Relaxed structures: ScTa on amorphous HfO2

The learned potential PET-MAD made the oxide and the electrode by melting and quenching. DFT then relaxed the atoms toward forces of 0.1 eV/Å.

A periodic stack of oxide and electrode (Hf42O84Sc28Ta28), relaxed in r2SCAN:
182
Lattice="10.5 0 0 0 10.5 0 0 0 25.7165" pbc="T T T"
Hf 3.791 5.492 0.02
O 8.726 2.78 0.343
Hf 5.417 10.458 0.311
O 1.142 1.943 0.802
O 6.85 8.932 0.895
Hf 6.798 6.802 1.046
O 0.02 7.607 0.991
O 0.528 4.449 1.43
O 9.016 0.406 1.467
O 3.203 3.96 1.51
O 5.38 5.487 1.541
O 2.954 6.642 1.504
O 1.856 9.809 1.575
O 4.595 9.461 1.894
O 6.246 1.208 2.142
Hf 10.364 9.462 2.056
O 8.458 6.206 2.207
Hf 10.446 6.097 2.311
Hf 1.672 2.967 2.458
Hf 3.009 8.499 2.605
Hf 8.363 1.967 2.686
Hf 3.941 5.195 2.946
O 8.722 8.659 2.973
Hf 6.8 9.506 2.988
O 6.391 7.455 3.067
O 10.207 2.72 3.271
O 0.997 7.627 3.256
O 2.918 1.61 3.456
Hf 4.929 1.733 3.673
O 5.022 3.8 3.934
O 2.19 4.467 3.883
O 3.903 6.981 3.921
O 0.252 10.279 3.922
O 8.065 0.508 3.991
O 7.738 3.275 4.092
Hf 8.27 7.069 4.225
O 5.282 10.333 4.199
O 9.805 5.575 4.27
O 2.62 9.281 4.474
Hf 1.864 0.73 5.119
Hf 9.662 3.663 5.118
O 6.943 8.619 5.101
O 6.95 5.877 5.222
Hf 1.097 8.041 5.247
Hf 5.364 7.203 5.25
O 9.572 8.153 5.468
O 5.517 1.936 5.642
Hf 9.374 10.317 5.628
Hf 6.359 3.908 5.676
O 10.426 1.699 5.762
Hf 2.633 4.466 5.943
O 2.567 2.446 6.036
O 1.879 6.429 6.042
O 4.623 5.346 6.161
Hf 5.827 10.322 6.155
O 0.982 9.785 6.42
O 8.228 3.708 6.537
O 0.603 4.22 6.507
O 4.734 8.547 6.542
O 7.671 0.302 6.66
Sc 3.088 9.382 7.471
Sc 3.932 1.945 7.632
Sc 0.608 2.425 7.749
Sc 1.093 5.857 7.945
Sc 4.677 5.24 8.318
Ta 0.317 9.99 8.437
Sc 8.155 0.453 8.626
Sc 8.092 3.828 8.591
Sc 9.153 7.645 8.841
Ta 1.613 8.181 9.768
Sc 5.082 10.39 9.764
Ta 2.023 0.861 10.029
Sc 2.567 3.786 10.003
Ta 5.706 3.205 10.214
Ta 10.001 5.207 10.292
Ta 7.044 5.859 10.338
Ta 9.861 2.193 10.573
Sc 4.548 7.331 10.626
Ta 7.406 8.542 10.937
Sc 10.182 9.811 11.348
Ta 7.273 1.068 11.396
Ta 1.9 6.413 11.725
Ta 2.96 9.505 11.805
Ta 4.045 1.694 11.884
Ta 8.117 4.133 12.114
Ta 4.359 4.785 12.252
Ta 9.544 6.747 12.335
Sc 0.836 3.867 12.538
Ta 5.631 9.574 12.608
Ta 6.672 6.531 13
Ta 1.402 1.132 13.062
Ta 9.132 1.785 13.301
Ta 6.042 2.815 13.417
Ta 3.965 7.436 13.509
Sc 8.467 9.071 13.686
Sc 1.059 8.414 14.101
Ta 3.303 3.005 14.395
Ta 2.071 5.603 14.508
Sc 3.646 10.379 14.694
Ta 5.226 5.114 15.041
Sc 7.13 0.664 15.07
Ta 7.86 3.58 15.175
Sc 9.011 6.359 15.209
Ta 10.334 0.469 15.394
Sc 0.385 3.441 15.566
Sc 6.036 8.069 15.562
Ta 3.346 7.19 16.119
Sc 5.533 2.54 16.696
Ta 1.113 9.1 16.91
Sc 2.12 1.417 16.951
Sc 8.766 9.085 17.104
Sc 3.244 4.366 17.215
Sc 9.176 1.898 17.648
Sc 0.854 6.31 17.561
Sc 6.293 5.597 17.876
Sc 3.962 8.047 18.519
O 5.729 1.493 18.588
O 8.409 10.354 18.775
O 0.309 5.204 19.315
Hf 4.309 2.627 19.434
O 5.682 8.922 19.386
Hf 1.225 3.303 19.516
O 3.023 4.373 19.492
O 7.576 6.407 19.451
O 4.997 6.475 19.484
Hf 10.43 10.232 19.485
Hf 6.635 0.135 19.725
O 10.205 1.868 19.683
O 2.676 1.818 20.266
Hf 9.283 5.874 20.396
O 5.479 3.972 20.527
O 10.002 8.204 20.487
O 1.671 9.896 20.464
Hf 6.412 7.519 20.725
O 8.696 3.979 20.985
Hf 4.017 5.444 20.96
O 7.443 1.471 21.108
Hf 1.501 7.98 21.121
O 5.05 0.468 21.243
O 7.192 9.354 21.483
Hf 3.097 0.282 21.559
O 2.282 6.185 21.567
O 9.849 0.189 21.714
O 0.947 3.332 21.65
Hf 6.919 3.329 21.668
Hf 9.795 2.179 22.036
O 8.046 6.928 21.975
O 3.241 8.789 22.046
O 10.363 6 22.116
O 5.087 6.872 22.134
Hf 9.144 8.808 22.42
O 3.481 4.117 22.523
Hf 6.603 0.454 22.923
Hf 1.444 4.894 22.944
O 0.669 8.529 22.889
O 5.613 2.326 23.092
O 7.14 4.584 23.19
O 2.658 1.079 23.33
O 8.108 2.118 23.357
O 9.872 3.902 23.539
Hf 8.842 5.79 23.654
Hf 4.1 8.004 23.737
O 8.193 10.015 23.784
Hf 3.8 2.708 23.972
O 5.29 9.708 24.051
O 0.117 1.595 24.224
O 2.687 6.481 24.231
O 9.223 7.677 24.191
O 2.147 3.785 24.665
O 0.29 5.705 24.72
Hf 7.023 3.421 24.841
Hf 0.755 7.762 24.82
O 2.577 8.99 24.818
O 5.039 3.869 25.137
Hf 8.984 0.749 25.154
O 6.787 1.201 25.189
O 5.153 6.96 25.187
Hf 1.848 0.372 25.285
Hf 0.176 3.485 25.375
O 7.731 5.362 25.445
O 0.04 9.815 25.454
O 3.805 1.155 25.613

A periodic stack of oxide and electrode (Hf42O84Sc28Ta28), relaxed in r2SCAN:
182
Lattice="10.5 0 0 0 10.5 0 0 0 24.94" pbc="T T T"
Hf 7.317 0.031 0.088
O 6.508 8.716 0.106
O 0.59 0.696 0.206
O 9.163 7.825 0.214
O 4.425 0.841 0.327
Hf 5.118 2.828 0.288
O 6.964 1.912 0.703
O 0.772 5.603 0.873
Hf 2.259 7.13 0.932
O 3.577 8.796 1.148
O 8.832 10.337 1.378
O 3.924 6.28 1.743
O 6.798 6.573 1.67
O 9.485 3.129 1.786
O 5.875 3.99 1.82
Hf 5.339 8.033 1.772
O 3.802 2.714 1.901
Hf 10.44 1.204 2.049
O 2.195 0.351 2.106
Hf 9.677 8.395 2.116
O 5.946 10.065 2.119
Hf 4.23 0.777 2.437
O 1.176 7.997 2.389
Hf 7.453 2.935 2.609
Hf 10.433 4.764 2.659
O 9.34 6.43 2.674
Hf 4.078 4.528 2.831
O 2.008 4.608 3.098
O 8.029 8.474 3.204
O 10.425 10.088 3.27
O 8.521 1.38 3.512
O 5.876 1.73 3.562
O 8.077 4.468 3.715
Hf 7.301 6.477 3.695
Hf 7.277 10.265 3.723
O 0.58 2.29 3.793
O 5.673 7.958 3.799
Hf 1.822 9.416 3.913
O 5.379 5.362 4.113
O 3.779 10.301 4.151
O 3.79 3.313 4.673
O 3.038 7.916 4.704
O 0.125 4.871 4.758
Hf 1.71 3.566 4.997
Hf 9.957 1.029 5.201
O 0.537 8.176 5.185
O 8.664 9.954 5.342
O 6.07 10.286 5.325
O 1.325 0.239 5.354
O 8.196 6.817 5.458
Hf 4.88 1.609 5.585
Hf 4.667 8.792 5.627
Hf 8.927 4.759 5.932
Hf 4.766 4.864 6.018
O 9.024 2.678 6.094
Hf 1.936 7.031 6.149
O 6.812 4.659 6.212
O 2.594 5.077 6.201
O 4.987 6.829 6.467
Hf 9.405 8.224 6.614
O 3.888 0.362 6.781
O 1.38 2.568 6.752
Sc 7.405 0.082 6.932
O 4.769 3.123 7.13
Sc 1.788 0.465 7.299
O 0.384 6.978 7.439
Sc 6.92 3.002 7.451
Sc 7.008 6.375 7.542
Sc 9.945 2.591 8.031
Sc 1.981 4.18 8.277
Ta 4.328 7.659 8.378
Ta 9.735 5.646 8.563
Sc 4.666 0.293 8.746
Ta 7.047 8.841 8.896
Ta 9.56 10.217 8.944
Sc 1.268 8.099 9.036
Ta 7.528 1.42 9.692
Sc 4.811 3.61 9.662
Ta 7.675 4.258 10.024
Sc 1.521 0.632 10.422
Ta 3.014 6.098 10.485
Sc 8.93 7.528 10.58
Ta 3.549 8.85 10.647
Sc 5.995 6.608 10.69
Sc 9.735 2.68 11.137
Ta 0.221 5.46 11.175
Sc 6.202 9.908 11.322
Ta 2.236 3.498 11.463
Ta 6.705 2.586 12.036
Sc 9.111 10.41 11.959
Sc 1.116 8.614 12.307
Sc 3.97 1.166 12.387
Ta 4.644 4.569 12.537
Ta 7.849 4.969 12.84
Ta 2.122 5.827 13.17
Sc 4.175 7.943 13.159
Ta 7.747 8.13 13.158
Ta 0.844 1.09 13.622
Ta 0.068 3.823 13.666
Ta 9.951 6.597 13.843
Ta 6.028 9.991 14.124
Ta 2.883 3.151 14.39
Sc 8.424 1.544 14.572
Ta 6.303 6.628 14.678
Ta 9.723 9.314 14.672
Sc 5.925 3.665 14.863
Ta 2.773 0.112 15.218
Ta 3.785 5.739 15.428
Ta 1.657 7.984 15.394
Sc 8.602 4.833 15.771
Ta 1.108 5.42 15.829
Ta 4.503 8.542 15.924
Sc 5.398 1.12 16.32
Ta 7.275 8.982 16.303
Sc 0.814 2.491 16.372
Sc 0.211 10.133 17.12
Sc 9.548 7.367 17.407
Sc 6.142 6.345 17.513
O 6.551 10.427 17.657
O 9.925 1.595 17.752
Sc 3.457 3.882 17.815
Hf 2.95 0.578 18.086
O 4.629 1.782 18.175
O 1.966 2.478 18.338
Sc 2.857 7.439 18.305
Hf 8.082 0.979 18.385
O 4.804 7.179 18.965
O 3.777 9.459 18.966
O 1.143 0.02 19.148
O 7.539 2.836 19.13
O 5.027 4.17 19.136
Hf 8.499 4.554 19.094
Hf 5.707 9.126 19.09
O 2.649 5.502 19.326
O 10.429 3.988 19.518
O 6.975 5.899 19.468
Hf 0.415 1.966 19.57
O 9.701 6.873 19.643
Hf 5.389 2.361 20.004
Hf 0.074 8.987 20.045
O 6.538 0.498 20.063
O 9.233 0.838 20.254
Hf 0.914 5.653 20.289
Hf 4.948 5.76 20.362
O 1.655 7.701 20.486
O 3.714 1.85 20.864
Hf 7.936 7.062 20.933
O 6.206 8.298 20.968
O 8.73 5.091 21.238
O 8.964 8.853 21.297
O 0.965 2.063 21.471
O 4.107 4.324 21.617
O 6.552 2.53 21.744
Hf 7.752 0.836 21.752
O 1.477 4.704 21.948
O 6.31 5.617 21.93
O 4.037 7.018 21.936
Hf 2.704 2.869 22.244
O 0.771 9.584 22.223
Hf 2.23 7.94 22.549
Hf 7.675 4.05 22.614
O 0.244 6.914 22.648
O 8.866 2.365 22.664
Hf 5.558 8.509 22.94
O 7.8 7.606 22.999
O 6.45 10.386 23.045
Hf 0.179 1.412 23.263
Hf 4.475 5.353 23.311
Hf 9.74 8.6 23.264
O 3.678 9.21 23.3
O 2.35 1.211 23.411
O 8.933 0.025 23.55
Hf 0.477 5.152 23.827
O 0.653 3.223 23.928
O 3.662 3.6 24.039
O 8.855 5.134 24.041
O 2.557 6.266 23.951
O 6.211 4.306 24.109
O 5.463 6.859 24.219
O 1.402 8.565 24.515
Hf 7.506 6.563 24.735
Hf 2.57 10.361 24.864

A periodic stack of oxide and electrode (Hf42O84Sc28Ta28), relaxed in r2SCAN:
182
Lattice="10.5 0 0 0 10.5 0 0 0 24.9198" pbc="T T T"
O 0.779 0.509 0.04
Hf 3.092 6.995 0.013
Hf 4.862 3.985 0.261
Hf 1.037 4.237 0.429
Hf 6.407 9.196 0.373
Hf 2.686 0.413 0.602
O 7.67 2.101 0.75
Hf 0.028 7.375 0.651
Hf 9.47 0.766 0.847
O 9.466 5.545 0.839
O 6.842 4.861 0.929
O 7.423 7.518 1.067
O 10.149 2.972 1.16
O 1.653 6.257 1.389
O 2.776 9.053 1.37
O 9.862 9.065 1.384
O 4.441 5.953 1.461
O 4.448 0.57 1.997
O 5.181 3.033 2.014
O 2.604 3.921 2.003
Hf 8.482 3.91 1.976
O 7.459 10.212 2.017
O 5.389 8.526 2.102
O 1.952 1.358 2.205
Hf 6.408 1.402 2.443
Hf 6.181 6.635 2.483
O 9.874 0.642 2.808
Hf 3.872 9.335 3.083
Hf 3.511 2.36 3.15
Hf 3.123 5.604 3.156
O 9.99 7.316 3.332
Hf 9.021 9.232 3.319
O 7.858 2.494 3.351
O 9.705 4.578 3.479
O 7.207 5.165 3.473
O 2.694 7.743 3.833
O 7.485 7.831 3.767
Hf 0.952 0.877 4.019
O 4.868 6.431 4.09
O 3.082 0.422 4.266
O 5.725 1.217 4.326
O 4.042 4.048 4.334
O 1.822 2.74 4.495
Hf 8.621 6.186 4.527
O 1.739 5.389 4.599
O 0.374 9.504 4.604
Hf 0.921 7.444 4.803
O 5.007 9.067 4.814
O 8.168 10.29 4.995
Hf 0.095 3.82 5.095
O 10.098 1.692 5.309
Hf 7.662 1.917 5.375
Hf 5.607 5.067 5.61
Sc 6.951 8.726 5.706
O 10.218 5.938 5.817
O 6.246 3.23 5.935
O 8.752 3.699 5.925
Hf 4.454 0.315 6.031
O 7.174 6.407 5.96
Hf 2.821 4.006 6.135
Hf 3.971 7.799 6.085
O 3.711 5.821 6.469
Sc 9.759 10.263 6.51
O 3.521 2.092 6.585
O 1.815 7.84 6.596
O 0.965 3.578 7.138
Sc 0.139 6.834 7.649
Sc 5.239 2.75 7.666
Sc 9.409 3.213 7.84
Sc 6.987 6.674 7.995
Sc 2.074 1.883 8.137
Sc 2.261 9.128 8.246
Ta 5.401 9.103 8.322
Ta 4.088 5.637 8.629
Sc 7.537 0.7 8.78
Ta 1.419 4.518 9.358
Ta 8.85 8.463 9.43
Sc 10.446 0.299 9.71
Sc 6.633 4.171 9.823
Ta 9.129 5.792 9.976
Sc 4.289 0.522 10.095
Ta 3.841 3.338 10.121
Ta 3.995 7.973 10.349
Ta 1.175 7.198 10.457
Ta 9.433 3.015 10.659
Ta 6.548 6.822 10.976
Ta 6.693 9.468 11.076
Sc 1.867 2.255 11.702
Sc 6.873 1.869 11.755
Sc 3.688 5.484 11.854
Ta 0.563 4.971 12.031
Sc 1.873 9.618 12.095
Ta 8.063 4.645 12.389
Sc 9.251 7.497 12.376
Sc 9.225 0.005 12.53
Ta 4.102 0.607 13.185
Sc 5.088 8.317 13.309
Ta 10.011 2.724 13.433
Ta 1.758 7.055 13.425
Sc 4.931 3.291 13.864
Ta 6.599 0.342 14.173
Ta 2.018 4.033 14.31
Ta 6.69 5.956 14.298
Ta 9.744 5.446 14.492
Ta 1.726 1.204 14.567
Ta 3.945 6.047 14.788
Ta 7.729 8.517 14.871
Ta 2.889 9.107 14.955
Ta 0.013 8.68 15.096
Ta 9.409 0.697 15.374
Sc 7.793 3.308 15.352
Ta 0.012 3.49 16.289
Sc 4.477 0.591 16.428
Sc 1.471 6.311 16.46
Sc 5.27 7.86 16.661
Sc 5.515 4.671 16.753
Ta 1.096 10.376 16.845
Sc 8.45 6.412 16.864
Sc 2.651 2.976 17.061
Sc 8.782 9.651 17.751
O 4.252 3.955 18.247
O 4.176 0.836 18.545
O 6.685 5.705 18.501
O 1.492 6.415 18.533
O 0.256 9.954 18.704
O 9.133 7.701 18.815
Hf 7.943 3.921 18.865
O 4.82 7.748 18.856
O 9.891 3.387 19.002
Hf 0.163 1.491 19.144
O 6.56 2.508 19.069
O 8.707 0.76 19.22
O 2.152 2.765 19.19
Hf 0.672 8.084 19.239
Hf 1.159 4.557 19.257
Hf 4.577 5.736 19.396
Hf 7.242 7.473 19.659
O 6.523 9.456 19.734
Hf 4.288 9.565 19.668
Hf 4.152 2.589 19.831
O 2.315 9.072 20.148
Hf 7.079 0.925 20.291
O 2.887 5.189 20.426
O 5.312 4.147 20.591
O 8.226 5.12 20.574
O 4.984 0.993 20.983
O 0.679 1.443 21.022
O 5.875 6.565 20.985
O 0.518 4.588 21.235
O 0.705 7.359 21.255
O 8.491 7.654 21.346
O 7.424 2.51 21.69
O 4.231 8.982 21.696
O 3.336 2.889 21.86
O 7.71 0.054 22.02
Hf 6.722 4.408 21.964
Hf 9.77 5.961 22.031
Hf 2.025 8.639 22.215
Hf 2.263 4.657 22.417
O 0.212 9.702 22.494
Hf 5.177 7.513 22.634
O 3.177 6.804 22.761
Hf 8.808 9.064 22.756
Hf 0.707 1.29 22.955
Hf 4.281 1.441 22.969
O 8.399 4.904 23.123
O 2.685 0.19 23.233
Hf 7.431 1.515 23.549
O 5.832 3.02 23.543
O 5.834 5.616 23.53
O 6.95 8.07 23.509
O 0.73 5.499 23.635
O 9.41 1.7 23.673
O 1.382 3.081 23.689
O 9.393 7.338 23.828
O 5.733 0.326 24.052
O 1.496 8.054 24.25
O 3.168 4.875 24.392
Hf 7.672 6.179 24.503
O 4.653 8.19 24.525
O 8.217 10.115 24.499
O 3.731 2.149 24.8

A periodic stack of oxide and electrode (Hf42O84Sc28Ta28), relaxed in r2SCAN:
182
Lattice="10.5 0 0 0 10.5 0 0 0 25.8581" pbc="T T T"
O 9.158 0.286 0.026
Hf 5.054 4.28 0.193
O 8.615 8.162 0.183
O 4.423 0.234 0.453
Hf 2.947 6.953 0.484
O 0.986 1.489 0.711
Hf 6.891 6.999 0.73
Hf 2.997 1.693 0.819
O 8.663 5.817 1.028
O 8.584 2.739 1.128
O 6.837 9.952 1.186
O 1.095 6.37 1.263
O 5.003 7.609 1.28
O 0.251 9.347 1.543
O 3.504 5.337 1.66
Hf 6.802 1.533 1.79
O 6.241 5.12 1.773
O 2.761 8.559 1.79
O 4.614 2.841 1.884
Hf 8.77 9.282 2.081
Hf 4.673 9.475 2.14
Hf 8.336 4.356 2.325
O 2.947 0.432 2.646
O 7.559 7.711 2.666
O 8.381 0.567 2.876
O 2.198 3.104 2.894
Hf 1.504 5.193 2.966
O 5.498 0.714 3.089
O 7.073 2.942 3.172
O 10.183 4.056 3.176
Hf 4.8 4.815 3.227
Hf 1.432 9.54 3.187
Hf 3.857 1.916 3.863
O 9.906 9.039 3.881
O 0.303 6.488 3.998
O 4.657 8.95 4.14
O 0.674 0.677 4.168
O 7.888 5.138 4.197
O 5.448 6.349 4.243
O 3.054 5.628 4.313
Hf 0.71 2.65 4.458
Hf 7.213 7.328 4.644
O 5.1 3.403 4.673
O 2.035 8.407 4.784
O 7.429 9.336 4.824
Hf 8.968 0.249 4.883
O 9.141 2.301 4.943
Hf 9.765 5.182 5.224
Hf 3.884 7.384 5.24
Hf 7.225 3.098 5.282
O 2.607 2.78 5.409
O 4.265 0.853 5.49
O 8.858 7.021 5.702
Hf 0.185 7.983 5.71
Hf 5.71 10.034 5.787
O 7.136 1.096 5.918
Hf 2.142 4.745 6.119
O 5.792 7.854 6.209
O 0.341 3.558 6.307
O 9.88 9.764 6.423
O 8.259 4.304 6.631
O 0.592 6.106 6.585
Sc 4.216 2.488 6.881
O 3.154 6.603 6.96
Sc 9.585 3.229 7.92
Sc 7.031 1.315 8.14
Sc 6.759 4.569 8.094
Ta 5.825 7.978 8.309
Ta 3.852 5.197 8.392
Ta 9.949 9.43 8.435
Sc 0.72 6.322 8.681
Ta 4.755 10.479 9.031
Sc 3.026 8.064 9.062
Sc 1.952 3.187 9.184
Ta 7.556 9.373 9.771
Sc 1.724 0.24 9.91
Sc 8.423 6.706 9.855
Ta 4.633 2.839 9.965
Ta 9.337 1.065 10.332
Ta 5.617 5.945 10.418
Ta 7.388 3.771 10.818
Ta 2.806 5.503 10.847
Sc 10.159 3.952 10.868
Ta 10.428 8.616 11.007
Ta 6.408 1.091 11.082
Ta 5.135 8.7 11.146
Ta 3.753 0.733 11.947
Ta 2.154 3.072 12.252
Ta 2.354 8.645 12.36
Ta 0.564 0.609 12.642
Sc 8.025 9.64 12.59
Sc 7.561 6.459 12.822
Ta 8.492 2.248 12.855
Sc 5.181 3.583 12.865
Sc 0.619 5.944 12.875
Ta 4.248 6.439 12.951
Ta 10.339 8.462 13.941
Ta 6.292 1.031 14.119
Sc 4.63 9.023 14.077
Ta 3.321 1.813 14.476
Ta 2.802 4.556 14.568
Ta 9.514 0.322 14.876
Sc 0.334 2.93 14.883
Sc 7.422 4.128 15.035
Ta 2.183 7.286 15.044
Ta 1.901 10.075 15.02
Sc 7.485 8.695 15.578
Sc 9.818 6.173 15.909
Sc 4.875 6.191 15.972
Ta 5.101 2.907 16.053
Ta 5.126 0.155 16.317
Sc 7.803 1.534 16.775
Sc 0.131 8.847 16.981
Sc 2.623 1.607 17.32
Sc 2.067 5.322 17.479
Sc 3.342 8.605 17.6
Sc 6.476 7.899 18.576
Sc 5.645 4.249 18.665
O 8.085 1.323 18.831
Sc 5.823 0.733 18.964
O 0.041 9.029 19.011
Hf 9.991 0.492 19.424
O 7.565 4.434 19.39
O 1.64 5.72 19.64
Hf 10.359 7.187 19.822
O 3.385 8.304 19.761
O 5.742 6.319 19.853
O 5.944 2.575 19.96
O 3.951 0.86 20.058
O 3.995 4.292 20.079
O 8.201 7.534 20.132
O 5.976 9.422 20.102
Hf 3.704 6.29 20.151
Hf 8.067 2.685 20.356
Hf 0.833 4.046 20.623
O 9.65 5.412 20.757
O 8.771 9.951 20.75
Hf 7.571 5.731 20.907
Hf 3.981 9.665 21.103
O 0.668 0.665 21.2
Hf 4.288 2.596 21.17
O 0.738 7.699 21.483
O 9.847 2.993 21.608
Hf 7.298 8.85 21.569
O 2.336 2.949 21.753
O 7.327 1.53 21.924
Hf 9.27 0.792 22.235
O 7.648 4.235 22.348
O 3.533 6.555 22.269
O 6.719 6.957 22.335
O 1.056 5.017 22.478
O 3.927 0.946 22.643
O 5.25 9.029 22.603
O 2.55 9.409 22.597
Hf 1.787 1.131 22.825
O 4.951 3.442 22.917
Hf 1.784 7.522 23.092
Hf 9.634 4.417 23.198
O 8.289 9.589 23.184
Hf 6.669 2.557 23.592
O 9.402 6.312 23.71
Hf 5.234 6.943 23.739
O 0.116 0.475 23.809
Hf 2.543 4.301 23.757
O 8.724 2.453 23.956
O 1.137 2.82 24.007
O 6.19 0.603 24.271
Hf 4.322 10.079 24.254
O 3.595 8.099 24.635
O 1.7 5.988 24.671
O 4.026 5.522 24.759
O 0.746 8.247 24.786
O 2.478 0.376 24.854
O 6.202 8.312 24.924
Hf 7.577 9.781 25.013
O 6.367 5.73 25.083
O 10.073 4.381 25.258
O 3.35 3.189 25.399
Hf 0.641 10.078 25.537
Hf 9.945 2.391 25.575
O 6.314 2.816 25.623
Hf 10.13 6.469 25.559

A periodic stack of oxide and electrode (Hf42O84Sc28Ta28), relaxed in r2SCAN:
182
Lattice="10.5 0 0 0 10.5 0 0 0 25.551" pbc="T T T"
Hf 5.913 3.89 0.036
Hf 4.26 10.227 0.232
Hf 0.895 1.307 0.277
O 5.569 1.977 0.669
Hf 2.089 4.354 0.72
O 7.5 5.089 0.732
Hf 7.564 1.065 0.751
Hf 10.191 8.312 0.768
O 9.54 1.688 1.101
O 0.933 9.96 1.122
O 10.302 4.646 1.326
O 8.59 9.547 1.282
O 6.103 10.272 1.602
O 1.265 7.497 1.699
O 1.621 2.533 1.777
O 6.727 7.286 1.771
O 5.261 4.512 1.904
O 3.736 9.157 1.881
O 7.428 2.697 2.199
O 2.24 5.199 2.454
Hf 9.461 3.118 2.635
O 9.501 7.373 2.594
O 3.798 1.248 2.653
Hf 5.309 2.679 2.842
Hf 6.923 5.441 2.764
Hf 2.006 9.047 2.841
Hf 7.893 8.523 2.942
Hf 0.62 6.064 3.188
Hf 5.007 10.191 3.345
O 8.72 4.805 3.471
O 1.145 0.297 3.6
Hf 2.106 2.127 3.704
O 0.589 3.634 3.894
O 6.001 1.345 4.17
O 8.989 1.797 4.215
O 3.753 3.183 4.207
O 1.738 7.541 4.218
O 6.412 9.149 4.206
O 6.297 4.09 4.323
O 7.353 6.803 4.298
O 3.484 9.443 4.434
O 8.917 9.326 4.623
O 4.369 6.313 4.715
Hf 10.151 0.321 5.07
O 10.471 5.814 5.254
Hf 7.418 2.262 5.515
Hf 4.506 4.536 5.514
Hf 8.474 5.681 5.549
Hf 3.505 7.798 5.598
O 1.188 1.927 5.697
Hf 0.584 3.862 6.013
O 8.876 3.724 6.118
Hf 7.244 8.941 6.105
O 2.47 4.511 6.187
O 0.995 9.783 6.206
O 6.859 0.452 6.385
O 8.671 7.42 6.627
O 5.282 8.367 6.559
O 5.703 3.221 6.681
Hf 0.151 8.151 6.962
O 2.211 7.452 7.203
Sc 5.466 1.445 7.615
Sc 1.006 0.703 7.765
Sc 2.623 5.529 7.953
Ta 8.382 0.39 8.065
Sc 8.813 3.621 8.295
Sc 5.778 4.57 8.521
Sc 5.288 7.873 8.548
Sc 8.347 6.932 8.682
Sc 2.308 8.358 9.235
Ta 10.09 9.229 9.611
Ta 4.621 0.126 9.797
Ta 6.671 2.263 10.237
Ta 9.539 1.508 10.255
Sc 3.544 2.968 10.319
Sc 0.596 5.023 10.321
Ta 7.345 9.665 10.379
Ta 3.688 6.005 10.747
Ta 6.396 6.486 11.084
Sc 1.948 0.431 11.173
Ta 8.38 4.301 11.431
Ta 9.026 7.261 11.55
Ta 4.329 8.761 11.546
Ta 1.363 7.58 12.031
Ta 5.051 0.976 12.233
Ta 9.825 9.957 12.298
Ta 7.866 1.503 12.548
Ta 0.185 2.785 12.474
Ta 5.611 3.976 12.474
Ta 2.617 4.501 12.725
Ta 7.054 8.802 13.036
Ta 10.333 5.455 13.309
Ta 4.561 6.794 13.345
Ta 2.304 9.318 13.608
Ta 7.537 6.06 13.736
Sc 2.838 1.714 14.005
Ta 9.781 8.202 14.319
Ta 0.043 0.944 14.564
Sc 8.63 3.396 14.62
Ta 1.818 6.761 14.821
Sc 4.894 9.899 14.803
Ta 8.14 0.122 14.958
Sc 5.855 2.219 14.964
Sc 3.9 4.599 15.265
Sc 1.049 3.704 15.547
Ta 4.255 7.314 15.979
Sc 7.206 8.147 16.055
Sc 1.921 9.52 16.277
Sc 6.59 5.083 16.388
Sc 9.626 6.248 16.57
Sc 3.233 1.59 17.421
Sc 9.6 9.625 17.37
Sc 9.318 2.36 17.487
Sc 6.574 0.766 17.607
Sc 1.815 6.993 17.795
O 8.496 7.771 18.042
Sc 4.492 8.911 18.201
Sc 4.409 5.387 18.338
O 6.676 5.379 18.385
O 0.077 6.131 18.581
O 8.903 3.587 19.166
O 6.319 9.525 19.196
Hf 6.859 7.313 19.321
O 2.992 1.458 19.465
O 6.643 1.646 19.526
O 4.766 7.105 19.533
Hf 1.723 10.084 19.495
Hf 6.856 3.731 19.617
O 10.058 9.853 19.566
O 4.708 3.939 19.836
Hf 0.021 4.615 19.919
Hf 10.053 7.759 19.905
O 1.726 7.949 19.885
Hf 8.098 10.387 20.188
Hf 4.915 0.643 20.265
O 3.7 9.479 20.271
O 0.793 2.801 20.568
Hf 2.935 3.193 20.582
O 8.127 8.35 20.63
O 6.734 5.882 20.842
O 1.886 5.127 20.957
Hf 3.469 7.51 21.01
O 9.65 6.048 21.056
O 1.462 0.167 21.587
O 7.078 3.44 21.599
O 6.503 0.195 21.676
O 8.978 1.065 21.667
O 4.206 1.941 21.682
O 10.447 8.386 21.888
Hf 0.278 1.785 22.24
O 4.085 5.704 22.44
O 4.846 8.223 22.44
Hf 6.147 5.082 22.51
O 2.28 3.142 22.724
O 2.278 7.414 22.705
Hf 7.683 2.122 23.047
Hf 1.965 5.174 23.02
Hf 9.364 7.109 23.04
O 9.46 3.057 23.177
Hf 1.317 9.299 23.168
Hf 6.254 9.525 23.283
O 0.083 5.541 23.544
O 5.705 3.213 23.591
O 7.852 5.483 23.57
O 7.654 8.11 23.636
Hf 3.896 2.202 23.762
O 4.888 0.407 23.916
O 0.537 0.623 23.938
Hf 3.919 7.286 24.135
O 7.485 0.454 24.329
O 10.477 8.447 24.321
O 5.519 5.868 24.597
O 2.929 9.036 24.581
Hf 9.392 4.467 24.948
O 2.551 5.919 24.876
O 7.802 2.941 25.012
O 0.792 3.377 24.969
O 5.45 8.504 25.043
O 3.765 3.658 25.247
O 2.889 1.15 25.253
O 9.144 6.722 25.332
Hf 7.089 6.962 25.333
